Relaxed crystal structures

Mn2Ga5 (P4/mbm), relaxed in PBE:
{"group": "P4/mbm", "cell": {"a": 8.82, "c": 2.692}, "sites": [["Mn", "4g", 0.1781, 0.6781, 0], ["Ga", "2c", 0, 0.5, 0.5], ["Ga", "8j", 0.0649, 0.2059, 0.5]]}

Ti2MnCo5B2 (P4/mbm), relaxed in PBE:
{"group": "P4/mbm", "cell": {"a": 8.464, "c": 2.966}, "sites": [["Mn", "2a", 0, 0, 0], ["Ti", "4g", 0.1761, 0.6761, 0], ["Co", "2c", 0, 0.5, 0.5], ["Co", "8j", 0.0697, 0.219, 0.5], ["B", "4g", 0.3795, 0.8795, 0]]}

Sc2MnRh5B2 (P4/mbm), relaxed in PBE:
{"group": "P4/mbm", "cell": {"a": 9.332, "c": 3.084}, "sites": [["Mn", "2a", 0, 0, 0], ["Sc", "4g", 0.1752, 0.6752, 0], ["Rh", "2c", 0, 0.5, 0.5], ["Rh", "8j", 0.0712, 0.2182, 0.5], ["B", "4g", 0.3753, 0.8753, 0]]}

Ta2MnFe5B2 (P4/mbm), relaxed in PBE:
{"group": "P4/mbm", "cell": {"a": 8.57, "c": 2.97}, "sites": [["Mn", "2a", 0, 0, 0], ["Ta", "4g", 0.177, 0.677, 0], ["Fe", "2c", 0, 0.5, 0.5], ["Fe", "8j", 0.068, 0.2177, 0.5], ["B", "4g", 0.3789, 0.8789, 0]]}

Ta2MnCo5B2 (P4/mbm), relaxed in PBE:
{"group": "P4/mbm", "cell": {"a": 8.435, "c": 3.083}, "sites": [["Mn", "2a", 0, 0, 0], ["Ta", "4g", 0.1772, 0.6772, 0], ["Co", "2c", 0, 0.5, 0.5], ["Co", "8j", 0.068, 0.2189, 0.5], ["B", "4g", 0.3807, 0.8807, 0]]}
